Relaxed structures from a DFT study of a Si dangling bond (backed by three Si) near the interface of SiO2 on Si0.75Ge0.25(001) strained to Si

They can include metastable forms and reference structures, such as a clean host or a free molecule. Learned potentials proposed many of the starting structures, and made any amorphous part.

A reaction's end (Ge20H7O69Si113, charge -1), relaxed in r2SCAN:
209
Lattice="10.8886 0 0 0 10.8886 0 0.5327 0.1803 30.2467" pbc="T T T"
O 8.331 2.714 0.243
O 2.844 8.192 0.169
Si 9.233 8.784 0.536
Si 4.428 4.085 0.643
Si 1.703 7.078 0.612
Si 1.282 1.297 0.73
Si 3.938 9.327 0.666
Si 7.291 1.538 0.783
Si 9.428 3.789 0.848
Si 7.349 7.357 0.834
Si 2.839 5.389 1.854
Si 2.817 0.046 1.989
Si 8.296 5.516 1.981
Si 0.124 8.175 1.972
Si 5.531 8.211 2.013
Si 8.389 10.761 1.967
Si 5.707 2.744 2.057
Si 10.905 2.595 2.191
Si 4.229 1.394 3.333
Si 1.504 4.047 3.314
Si 4.177 6.766 3.299
Si 6.998 4.138 3.414
Si 9.711 6.792 3.354
Si 1.464 9.541 3.355
Si 6.908 9.577 3.363
Si 9.553 1.242 3.483
Si 2.882 2.747 4.712
Si 2.853 8.165 4.68
Si 8.313 8.185 4.683
Si 8.312 2.738 4.785
Ge 0.135 5.388 4.751
Ge 5.533 5.44 4.755
Ge 0.101 10.828 4.821
Ge 5.542 10.892 4.771
Ge 1.512 1.383 6.141
Ge 1.515 6.82 6.136
Ge 6.958 6.842 6.132
Si 4.17 9.495 6.132
Ge 6.926 1.404 6.181
Si 9.664 4.043 6.181
Si 4.187 4.073 6.162
Si 9.609 9.471 6.182
Si 2.862 5.442 7.542
Si 8.307 5.425 7.515
Si 10.993 8.148 7.534
Si 5.552 8.187 7.522
Si 2.847 10.865 7.519
Si 8.291 10.878 7.544
Si 11.016 2.714 7.558
Si 5.544 2.751 7.553
Si 4.179 1.373 8.87
Si 9.639 1.359 8.916
Si 1.511 4.061 8.895
Si 6.951 4.079 8.896
Si 4.207 6.825 8.905
Si 9.645 6.786 8.884
Si 1.481 9.506 8.881
Si 6.917 9.528 8.895
Si 8.292 8.156 10.224
Si 2.88 2.732 10.273
Si 8.301 2.74 10.289
Ge 5.573 5.433 10.289
Ge 11.001 5.397 10.271
Si 2.852 8.194 10.272
Ge 5.522 10.903 10.267
Ge 10.998 10.85 10.294
Si 9.596 9.467 11.646
Ge 1.531 1.365 11.681
Ge 6.889 1.411 11.7
Si 4.218 4.063 11.693
Si 9.655 4.058 11.706
Ge 1.513 6.786 11.671
Ge 6.973 6.825 11.7
Si 4.164 9.562 11.683
Si 10.937 8.098 13.008
Si 5.554 8.232 13
Si 8.223 10.82 12.986
Si 11.038 2.714 13.051
Si 2.91 5.427 13.068
Si 8.333 5.426 13.099
Si 2.857 10.899 13.137
Si 5.535 2.777 13.162
Si 9.605 1.284 14.253
Si 1.416 9.427 14.318
Si 1.554 4.054 14.411
Si 4.265 6.882 14.374
Si 6.878 9.526 14.429
Si 6.975 4.13 14.506
Si 9.646 6.796 14.5
Si 4.182 1.416 14.563
Si 10.895 10.749 15.588
Si 8.372 2.647 15.704
Si 2.803 8.155 15.703
Ge 11.09 5.41 15.821
Ge 5.767 5.737 15.846
Si 8.271 8.218 15.805
Si 3.024 2.971 15.949
Ge 5.579 10.916 15.908
O 1.071 0.885 16.305
Si 10.074 3.616 16.983
Si 4.207 4.6 17.087
Si 1.814 6.573 17.126
Si 3.956 9.609 17.096
Si 9.416 9.756 17.097
Si 7.298 1.161 17.156
Si 0.807 2.006 17.445
O 2.316 2.622 17.452
Ge 6.937 7.183 17.502
O 3.026 5.603 17.659
O 8.367 10.903 17.659
H 3.027 10.532 17.807
H 9.646 3.98 18.346
O 5.016 3.978 18.359
O 1.108 7.218 18.445
O 9.995 8.971 18.422
O 6.806 2.014 18.46
Si 5.34 8.569 18.614
O 11.197 1.211 18.766
Si 6.323 3.413 19.114
O 7.549 4.484 19.152
O 9.595 6.422 19.193
Si 10.635 7.678 19.173
Si 8.011 6.038 19.381
O 5.932 9.866 19.457
O 4.761 7.54 19.766
Si 10.927 1.249 20.355
O 5.857 3.125 20.618
O 9.339 1.195 20.731
O 11.044 8.147 20.666
O 0.684 2.619 20.883
O 4.656 0.807 21.027
O 7.749 6.346 20.969
Si 5.644 10.423 20.957
O 0.71 10.789 20.97
O 3.268 2.99 21.24
Si 4.567 7.681 21.374
Si 4.724 2.364 21.477
O 1.596 4.985 21.62
Si 10.944 9.451 21.619
O 7.048 10.901 21.569
O 3.041 7.286 21.725
Si 1.789 3.367 21.787
O 4.937 9.212 21.781
Si 8.6 0.268 21.852
O 9.365 9.73 21.875
O 5.525 6.684 22.199
Si 7.026 6.13 22.412
Si 2.33 6.089 22.552
O 7.006 4.569 22.865
O 5.216 2.554 23.008
O 0.808 9.179 23.01
O 8.731 0.982 23.284
O 1.52 2.843 23.287
O 3.474 5.264 23.343
O 1.326 6.7 23.65
O 7.713 6.994 23.594
Si 6.217 3.528 23.839
H 1.959 3.248 24.043
Si 0.672 8.078 24.186
O 10.019 7.787 24.472
Si 8.091 1.224 24.744
O 7.214 2.585 24.686
O 5.356 4.407 24.888
Si 3.926 5.147 24.885
Si 8.588 7.25 24.937
O 7.18 10.823 25.159
O 2.766 4.226 25.543
O 4.037 6.608 25.547
O 1.384 8.612 25.51
O 8.737 5.846 25.736
O 9.329 1.448 25.752
O 7.961 8.395 25.899
O 5.442 8.839 25.962
H 2.831 10.603 26.077
Si 6.882 9.576 26.17
O 0.773 2.713 26.318
Si 4.541 7.674 26.665
Si 2.142 9.452 26.672
Si 10.18 2.274 26.849
Si 2.04 3.574 26.837
O 9.375 3.645 27.177
Si 8.994 5.223 27.216
O 3.25 8.42 27.299
O 3.121 2.622 27.562
O 5.311 4.139 27.643
O 6.929 10.194 27.666
O 1.61 4.761 27.82
O 5.396 6.82 27.753
O 1.065 9.981 27.751
O 10.223 6.054 27.89
O 5.351 1.426 27.955
O 7.618 5.382 28.043
O 10.407 1.273 28.094
Si 4.575 2.813 28.246
Si 6.034 5.438 28.329
Si 6.157 0.246 28.742
Si 0.597 5.559 28.8
Si 11.027 10.824 28.792
O 9.856 9.901 29.383
O 1.515 6.698 29.482
O 5.127 10.201 29.572
O 7.207 0.997 29.692
H 7.556 7.286 29.657
O 4.436 3.104 29.832
O 10.894 4.514 29.869
O 5.771 5.343 29.929
O 1.054 0.366 30.044
H 10.154 7.659 30.036
H 2.358 2.481 30.056

A reaction's end (Ge20H7O69Si113, charge -1), relaxed in r2SCAN:
209
Lattice="10.8886 0 0 0 10.8886 0 0.5327 0.1803 30.2467" pbc="T T T"
O 2.822 8.186 0.181
O 8.336 2.693 0.286
Si 7.437 7.316 0.547
Si 1.666 7.092 0.636
Si 4.418 4.087 0.673
Si 3.968 9.289 0.664
Si 1.317 1.327 0.79
Si 7.265 1.544 0.805
Si 9.106 9.038 0.79
Si 9.422 3.789 0.895
Si 2.825 5.398 1.876
Si 5.661 8.146 1.903
Si 2.851 0.028 2.005
Si 8.288 5.577 1.952
Si 0.097 8.192 1.995
Si 5.705 2.759 2.096
Si 8.305 10.823 2.124
Si 10.921 2.612 2.239
Si 4.238 6.782 3.257
Si 4.232 1.394 3.363
Si 1.511 4.065 3.358
Si 7.033 4.162 3.412
Si 9.698 6.78 3.378
Si 1.482 9.538 3.364
Si 6.846 9.519 3.4
Si 9.603 1.262 3.557
Si 2.888 2.75 4.739
Si 2.893 8.164 4.666
Si 8.303 8.172 4.703
Si 8.319 2.754 4.81
Ge 0.153 5.416 4.784
Ge 5.544 5.439 4.754
Ge 5.536 10.897 4.806
Ge 0.132 10.805 4.861
Ge 1.526 1.382 6.171
Ge 6.939 1.405 6.203
Si 4.205 4.075 6.177
Si 9.68 4.056 6.201
Ge 1.556 6.831 6.151
Ge 6.957 6.833 6.155
Si 4.171 9.495 6.156
Si 9.61 9.458 6.2
Si 8.312 5.424 7.538
Si 11.012 8.144 7.546
Si 5.556 8.184 7.543
Si 2.854 10.861 7.549
Si 0.135 2.715 7.579
Si 5.556 2.751 7.573
Si 2.882 5.44 7.562
Si 8.303 10.874 7.562
Si 4.191 1.372 8.891
Si 9.646 1.357 8.935
Si 1.524 4.06 8.913
Si 6.958 4.077 8.919
Si 4.217 6.822 8.929
Si 9.659 6.784 8.9
Si 1.483 9.505 8.905
Si 6.926 9.524 8.913
Si 8.303 8.153 10.243
Si 2.888 2.729 10.292
Si 8.305 2.735 10.31
Ge 5.582 5.431 10.312
Ge 11.008 5.392 10.289
Si 2.855 8.189 10.292
Ge 11.002 10.849 10.317
Ge 5.531 10.898 10.287
Ge 1.537 1.361 11.702
Ge 6.896 1.404 11.723
Si 4.225 4.059 11.714
Si 9.66 4.052 11.723
Ge 1.517 6.782 11.692
Ge 6.983 6.822 11.72
Si 9.602 9.464 11.669
Si 4.168 9.557 11.701
Si 10.94 8.092 13.03
Si 5.557 8.225 13.017
Si 8.228 10.813 13.011
Si 11.04 2.706 13.07
Si 2.913 5.42 13.088
Si 8.338 5.418 13.118
Si 5.539 2.769 13.183
Si 2.861 10.892 13.155
Si 9.609 1.278 14.278
Si 1.419 9.421 14.338
Si 1.555 4.046 14.428
Si 4.266 6.876 14.392
Si 6.879 9.516 14.449
Si 6.978 4.122 14.525
Si 9.648 6.788 14.521
Si 4.184 1.407 14.583
Si 10.895 10.737 15.613
Si 8.371 2.638 15.73
Si 2.803 8.147 15.724
Ge 11.091 5.399 15.839
Si 8.265 8.203 15.825
Ge 5.765 5.726 15.86
Ge 5.578 10.903 15.928
Si 3.022 2.96 15.964
O 1.07 0.862 16.345
Si 10.077 3.605 17.004
Si 4.204 4.588 17.1
Si 1.813 6.562 17.145
Si 3.956 9.598 17.12
Si 9.412 9.738 17.115
Si 7.295 1.144 17.176
Si 0.808 1.996 17.472
O 2.316 2.613 17.469
Ge 6.928 7.165 17.519
O 3.027 5.593 17.675
O 8.367 10.889 17.678
H 3.029 10.522 17.831
O 5.009 3.959 18.369
H 9.658 3.971 18.37
O 9.991 8.953 18.439
O 6.792 1.985 18.483
O 1.103 7.2 18.465
Si 5.332 8.549 18.64
O 11.2 1.222 18.805
Si 6.31 3.388 19.129
O 7.543 4.452 19.156
O 9.585 6.402 19.206
Si 10.627 7.659 19.19
Si 8.002 6.008 19.383
O 5.929 9.842 19.486
O 4.744 7.524 19.792
Si 10.912 1.241 20.39
O 5.832 3.107 20.632
O 11.032 8.126 20.685
O 9.321 1.183 20.75
O 0.661 2.604 20.947
O 4.631 0.788 21.034
O 7.726 6.306 20.966
Si 5.627 10.407 20.98
O 0.687 10.772 20.994
O 3.247 2.979 21.273
Si 4.555 7.663 21.402
Si 4.703 2.342 21.493
Si 10.917 9.432 21.634
O 7.024 10.902 21.597
O 1.571 4.972 21.688
Si 1.774 3.352 21.842
O 3.032 7.264 21.764
O 4.923 9.195 21.807
Si 8.582 0.251 21.868
O 9.334 9.705 21.87
O 5.519 6.666 22.222
Si 7.013 6.087 22.411
Si 2.318 6.079 22.606
O 6.975 4.528 22.866
O 5.202 2.513 23.025
O 0.768 9.166 23.034
O 8.735 0.948 23.306
O 1.526 2.819 23.342
O 3.459 5.244 23.391
O 7.743 6.925 23.581
O 1.334 6.712 23.713
Si 6.201 3.49 23.855
H 1.965 3.232 24.094
Si 0.65 8.085 24.228
O 10.001 7.773 24.525
O 7.215 2.562 24.696
Si 8.089 1.199 24.762
O 5.342 4.361 24.913
Si 3.918 5.113 24.929
Si 8.565 7.207 24.947
O 7.16 10.809 25.168
O 1.343 8.668 25.545
O 2.753 4.194 25.591
O 4.043 6.575 25.588
O 9.33 1.419 25.771
O 8.73 5.817 25.771
O 7.844 8.34 25.845
O 5.369 8.867 25.998
H 2.885 10.582 26.112
Si 6.835 9.561 26.17
O 0.759 2.691 26.43
Si 4.518 7.663 26.698
Si 2.154 9.46 26.709
Si 10.15 2.229 26.904
Si 2.044 3.552 26.902
H 10.11 8.587 26.956
O 9.326 3.593 27.214
Si 8.967 5.179 27.249
O 3.206 8.372 27.329
O 3.133 2.596 27.611
H 9.762 8.486 27.599
O 5.282 4.164 27.676
O 6.933 10.178 27.668
O 5.393 6.84 27.788
O 1.141 10.036 27.824
O 1.656 4.763 27.882
O 10.207 5.974 27.94
O 5.403 1.445 27.977
O 10.334 1.199 28.138
O 7.597 5.362 28.072
Si 4.593 2.812 28.277
Si 6.02 5.456 28.368
Si 6.165 0.227 28.752
Si 0.588 5.511 28.842
Si 11.054 10.813 28.862
O 1.38 6.729 29.548
O 9.973 9.799 29.502
O 5.095 10.2 29.554
O 7.226 0.931 29.736
O 4.47 3.084 29.867
O 10.92 4.44 29.902
O 5.747 5.355 29.963
O 1.033 0.439 30.108
H 2.391 2.517 30.124

A reaction's end (Ge20H7O69Si113, charge -1), relaxed in HSE06:
209
Lattice="10.8886 0 0 0 10.8886 0 0.5327 0.1803 30.2467" pbc="T T T"
O 2.629 8.276 0.178
O 8.341 2.703 0.311
Si 4.125 9.038 0.291
Si 4.422 4.138 0.622
Si 1.605 7.101 0.631
Si 1.384 1.212 0.769
Si 7.247 1.56 0.771
Si 7.493 7.364 0.843
Si 9.171 9.098 0.797
Si 9.479 3.748 0.878
Si 2.833 5.434 1.85
Si 2.958 10.759 1.881
Si 8.363 5.5 2.006
Si 0.093 8.192 2.038
Si 5.624 8.239 1.988
Si 5.668 2.758 2.053
Si 8.291 10.848 2.113
Si 0.106 2.57 2.184
Si 4.176 1.36 3.282
Si 1.528 4.071 3.32
Si 4.231 6.793 3.262
Si 1.526 9.563 3.33
Si 7.003 4.13 3.397
Si 9.698 6.802 3.426
Si 9.631 1.276 3.521
Si 6.879 9.554 3.456
Si 2.898 2.747 4.697
Ge 5.539 5.438 4.739
Si 2.884 8.169 4.657
Ge 5.505 0.044 4.783
Si 8.322 2.748 4.78
Ge 0.164 5.403 4.772
Si 8.31 8.191 4.75
Ge 0.144 10.8 4.827
Ge 1.526 1.392 6.137
Ge 1.559 6.83 6.137
Si 4.168 9.501 6.136
Ge 6.94 1.405 6.179
Si 4.202 4.066 6.154
Si 9.673 4.053 6.179
Ge 6.944 6.83 6.153
Si 9.636 9.477 6.206
Si 2.885 5.436 7.541
Si 8.313 5.423 7.519
Si 0.135 8.148 7.537
Si 5.546 8.193 7.529
Si 2.853 10.871 7.522
Si 8.303 10.881 7.547
Si 0.135 2.717 7.553
Si 5.56 2.756 7.55
Si 4.192 1.378 8.862
Si 9.644 1.368 8.913
Si 1.522 4.062 8.887
Si 6.96 4.08 8.898
Si 4.209 6.829 8.908
Si 9.659 6.788 8.875
Si 1.492 9.512 8.885
Si 6.925 9.529 8.89
Si 8.303 8.158 10.212
Si 2.889 2.734 10.261
Si 8.306 2.743 10.288
Ge 5.581 5.437 10.284
Ge 11.01 5.399 10.263
Si 2.856 8.198 10.273
Ge 5.53 10.906 10.262
Ge 11.001 10.855 10.287
Si 9.6 9.469 11.636
Ge 1.539 1.367 11.67
Ge 6.894 1.413 11.699
Si 4.222 4.064 11.682
Si 9.66 4.062 11.696
Ge 1.515 6.79 11.67
Ge 6.981 6.831 11.69
Si 4.168 9.566 11.676
Si 11.042 2.716 13.033
Si 10.936 8.105 13.002
Si 5.555 8.235 12.986
Si 8.229 10.815 12.978
Si 2.916 5.427 13.058
Si 8.337 5.428 13.086
Si 2.861 10.9 13.127
Si 5.534 2.781 13.153
Si 9.613 1.286 14.234
Si 1.42 9.433 14.309
Si 1.554 4.053 14.391
Si 4.266 6.886 14.359
Si 6.876 9.524 14.416
Si 6.975 4.134 14.487
Si 9.641 6.801 14.486
Si 4.18 1.418 14.551
Si 10.892 10.75 15.575
Si 8.373 2.646 15.673
Si 2.804 8.154 15.69
Ge 11.09 5.41 15.791
Ge 5.769 5.742 15.829
Si 8.255 8.209 15.793
Si 3.013 2.97 15.931
Ge 5.578 10.915 15.89
O 1.055 0.869 16.325
Si 10.069 3.619 16.951
Si 7.3 1.164 17.129
Si 4.2 4.6 17.061
Si 1.809 6.57 17.106
Si 3.958 9.608 17.082
Si 9.403 9.75 17.067
Si 0.798 2.012 17.439
O 2.305 2.625 17.428
Ge 6.927 7.177 17.501
O 3.022 5.603 17.632
O 8.366 10.906 17.626
H 3.027 10.532 17.784
O 5.019 3.981 18.325
H 9.624 4 18.302
O 6.809 2.026 18.425
O 1.091 7.208 18.419
O 9.987 8.959 18.381
Si 5.328 8.569 18.613
O 11.193 1.256 18.78
Si 6.314 3.412 19.092
Si 10.625 7.679 19.149
O 7.539 4.482 19.153
O 9.582 6.428 19.193
Si 8.004 6.032 19.386
O 5.917 9.863 19.454
O 4.746 7.547 19.766
Si 10.911 1.267 20.364
O 5.824 3.113 20.584
O 11.039 8.168 20.632
O 9.323 1.208 20.727
O 0.66 2.628 20.918
Si 5.627 10.424 20.949
O 4.632 0.802 21.009
O 7.745 6.334 20.972
O 0.687 10.802 20.968
O 3.246 2.985 21.244
Si 4.561 7.686 21.374
Si 4.703 2.357 21.457
O 1.582 4.987 21.64
Si 10.917 9.459 21.596
O 7.028 10.913 21.555
O 3.041 7.28 21.729
Si 8.582 0.271 21.835
Si 1.776 3.371 21.807
O 4.923 9.217 21.777
O 9.336 9.73 21.831
O 5.53 6.702 22.197
Si 7.021 6.13 22.414
Si 2.32 6.096 22.561
O 6.976 4.571 22.864
O 5.214 2.539 22.98
O 0.754 9.179 22.998
O 8.726 0.964 23.273
O 1.523 2.845 23.307
O 3.453 5.262 23.352
O 7.719 6.975 23.603
O 1.321 6.724 23.652
Si 6.197 3.513 23.824
H 1.95 3.266 24.058
Si 0.65 8.092 24.187
O 10.011 7.774 24.51
Si 8.091 1.223 24.73
O 7.209 2.578 24.657
O 5.317 4.362 24.878
Si 3.905 5.133 24.889
Si 8.574 7.243 24.956
O 7.186 10.827 25.155
O 4.037 6.599 25.528
O 1.367 8.661 25.492
O 2.727 4.231 25.55
O 9.332 1.457 25.729
O 8.719 5.839 25.76
O 7.933 8.395 25.901
O 5.422 8.864 25.908
H 2.824 10.628 26.102
Si 6.86 9.588 26.16
O 0.761 2.697 26.406
Si 4.545 7.688 26.619
Si 2.14 9.461 26.67
Si 10.156 2.235 26.877
Si 2.033 3.58 26.863
O 9.348 3.61 27.196
Si 8.964 5.188 27.227
O 3.248 8.412 27.261
O 3.133 2.64 27.566
O 5.245 4.244 27.616
O 5.447 6.859 27.674
O 6.869 10.214 27.654
O 1.622 4.79 27.834
O 1.078 9.962 27.776
O 5.482 1.589 27.873
O 10.18 6.015 27.924
O 10.335 1.173 28.086
O 7.601 5.357 28.061
Si 4.591 2.885 28.219
Si 6.02 5.492 28.316
Si 6.146 0.349 28.697
Si 0.559 5.516 28.81
Si 11.037 10.781 28.823
O 9.955 9.756 29.465
O 4.982 10.538 29.549
O 1.322 6.714 29.557
H 5.353 8.237 29.644
O 7.27 0.991 29.66
H 7.729 7.311 29.657
O 4.457 3.16 29.805
O 10.893 4.424 29.845
O 5.757 5.406 29.915
O 0.994 0.403 30.08
H 2.459 2.392 30.09

A reaction's end (Ge20H7O69Si113, charge -1), relaxed in HSE06:
209
Lattice="10.8886 0 0 0 10.8886 0 0.5327 0.1803 30.2467" pbc="T T T"
O 2.815 8.242 0.211
O 8.352 2.724 0.283
Si 4.42 4.125 0.594
Si 1.681 7.121 0.639
Si 7.474 7.319 0.618
Si 3.979 9.32 0.717
Si 1.326 1.28 0.757
Si 7.275 1.574 0.771
Si 9.124 9.054 0.782
Si 9.441 3.811 0.893
Si 2.852 5.425 1.855
Si 5.685 8.166 1.942
Si 2.836 0.024 2.042
Si 5.699 2.79 2.041
Si 8.313 5.574 1.99
Si 0.102 8.205 1.994
Si 8.308 10.845 2.095
Si 0.058 2.605 2.198
Si 4.236 1.426 3.34
Si 1.529 4.073 3.322
Si 4.246 6.796 3.259
Si 7.022 4.164 3.401
Si 9.714 6.801 3.386
Si 1.474 9.538 3.383
Si 6.873 9.545 3.403
Si 9.609 1.281 3.528
Si 2.897 2.773 4.722
Ge 5.546 5.449 4.747
Si 2.897 8.171 4.666
Si 8.318 8.194 4.702
Ge 5.541 0.037 4.786
Si 8.322 2.764 4.787
Ge 0.175 5.422 4.765
Ge 0.12 10.822 4.854
Ge 1.53 1.4 6.149
Ge 1.566 6.835 6.147
Ge 6.963 6.848 6.141
Si 4.178 9.514 6.137
Ge 6.947 1.42 6.19
Si 4.207 4.088 6.17
Si 9.684 4.068 6.176
Si 9.613 9.473 6.203
Si 8.32 5.435 7.516
Si 5.559 8.202 7.525
Si 11.019 8.155 7.533
Si 2.858 10.875 7.528
Si 0.136 2.73 7.557
Si 5.561 2.765 7.558
Si 2.889 5.45 7.558
Si 8.303 10.887 7.554
Si 4.192 1.386 8.868
Si 9.648 1.375 8.916
Si 1.524 4.071 8.895
Si 6.965 4.092 8.898
Si 4.221 6.841 8.913
Si 9.661 6.796 8.879
Si 1.49 9.517 8.884
Si 6.926 9.537 8.897
Si 8.304 8.164 10.218
Si 2.889 2.74 10.268
Si 8.306 2.749 10.29
Ge 5.586 5.445 10.29
Ge 11.009 5.406 10.268
Si 2.857 8.205 10.273
Ge 5.529 10.912 10.267
Ge 11.004 10.861 10.291
Si 9.602 9.475 11.642
Ge 1.539 1.373 11.677
Ge 6.894 1.419 11.702
Si 4.224 4.071 11.687
Si 9.659 4.066 11.7
Ge 1.518 6.795 11.673
Ge 6.984 6.838 11.699
Si 4.166 9.572 11.681
Si 11.039 2.719 13.039
Si 10.937 8.109 13.005
Si 5.553 8.239 12.992
Si 8.227 10.82 12.981
Si 2.916 5.43 13.063
Si 8.337 5.431 13.092
Si 2.859 10.905 13.134
Si 5.532 2.784 13.158
Si 9.609 1.289 14.24
Si 1.419 9.435 14.315
Si 1.553 4.055 14.397
Si 4.264 6.889 14.365
Si 6.874 9.527 14.42
Si 6.972 4.136 14.492
Si 9.641 6.805 14.489
Si 4.177 1.422 14.559
Si 10.887 10.751 15.579
Si 8.368 2.648 15.68
Si 2.801 8.157 15.697
Ge 11.087 5.413 15.796
Ge 5.763 5.74 15.834
Si 8.253 8.211 15.796
Si 3.005 2.969 15.943
Ge 5.574 10.916 15.897
O 1.051 0.875 16.321
Si 10.062 3.623 16.955
Si 7.294 1.165 17.136
Si 4.193 4.601 17.068
Si 1.804 6.571 17.112
Si 3.957 9.606 17.091
Si 9.399 9.751 17.074
Si 0.785 2.011 17.442
O 2.292 2.624 17.44
Ge 6.928 7.173 17.503
O 3.017 5.606 17.639
O 8.36 10.906 17.632
H 3.027 10.53 17.796
O 5.013 3.983 18.331
H 9.616 4.004 18.307
O 6.801 2.025 18.433
O 1.082 7.208 18.424
O 9.977 8.956 18.389
Si 5.331 8.562 18.617
O 11.159 1.239 18.768
Si 6.303 3.409 19.102
O 7.528 4.477 19.172
O 9.574 6.423 19.201
Si 10.615 7.676 19.155
Si 7.995 6.028 19.395
O 5.914 9.855 19.465
O 4.76 7.531 19.767
Si 10.888 1.252 20.355
O 5.802 3.104 20.59
O 11.026 8.161 20.64
O 9.306 1.191 20.744
O 0.639 2.617 20.893
O 4.628 0.786 21.026
O 7.738 6.333 20.983
Si 5.621 10.407 20.962
O 0.678 10.793 20.958
O 3.221 2.956 21.252
Si 4.559 7.666 21.373
Si 4.686 2.343 21.465
O 1.552 4.978 21.583
Si 10.919 9.454 21.602
O 7.022 10.884 21.576
O 3.034 7.259 21.707
Si 1.747 3.364 21.786
O 4.915 9.196 21.783
Si 8.572 0.257 21.86
O 9.343 9.725 21.866
O 5.519 6.679 22.207
Si 7.015 6.115 22.423
Si 2.295 6.072 22.516
O 6.977 4.552 22.863
O 5.198 2.533 22.988
O 0.782 9.174 22.991
O 8.698 0.956 23.298
O 1.46 2.863 23.29
O 3.41 5.194 23.29
O 1.308 6.7 23.618
O 7.705 6.953 23.621
Si 6.183 3.508 23.828
H 1.892 3.273 24.042
Si 0.655 8.073 24.166
O 10.006 7.777 24.467
O 7.179 2.571 24.68
Si 8.079 1.227 24.759
Si 3.877 5.139 24.826
O 5.298 4.386 24.857
Si 8.588 7.232 24.954
O 7.195 10.829 25.223
O 3.988 6.648 25.368
O 1.363 8.617 25.487
O 2.723 4.266 25.558
O 9.332 1.49 25.737
O 8.771 5.838 25.763
O 7.957 8.383 25.909
O 5.445 8.83 25.908
H 2.83 10.582 26.085
Si 6.874 9.559 26.191
O 0.777 2.712 26.397
Si 4.53 7.636 26.533
Si 2.145 9.417 26.658
Si 10.177 2.249 26.882
Si 2.048 3.591 26.867
O 9.386 3.626 27.229
Si 9.013 5.209 27.243
O 3.261 8.363 27.234
O 3.15 2.635 27.545
O 5.379 6.672 27.51
O 5.4 4.057 27.603
O 6.866 10.133 27.707
O 1.093 9.927 27.772
O 5.372 1.41 27.942
O 1.651 4.772 27.877
O 10.237 6.037 27.923
O 10.371 1.168 28.073
O 7.638 5.385 28.056
Si 4.604 2.794 28.228
Si 6.046 5.4 28.255
Si 6.151 0.25 28.768
Si 0.605 5.551 28.834
Si 11.061 10.771 28.812
H 5.41 8.06 29.25
O 1.423 6.75 29.539
H 6.118 8.012 29.486
O 9.973 9.78 29.474
O 7.255 0.992 29.676
O 5.069 10.362 29.672
O 4.452 3.119 29.805
O 5.709 5.381 29.842
O 10.914 4.507 29.903
O 1.07 0.407 30.032
H 2.449 2.459 30.113
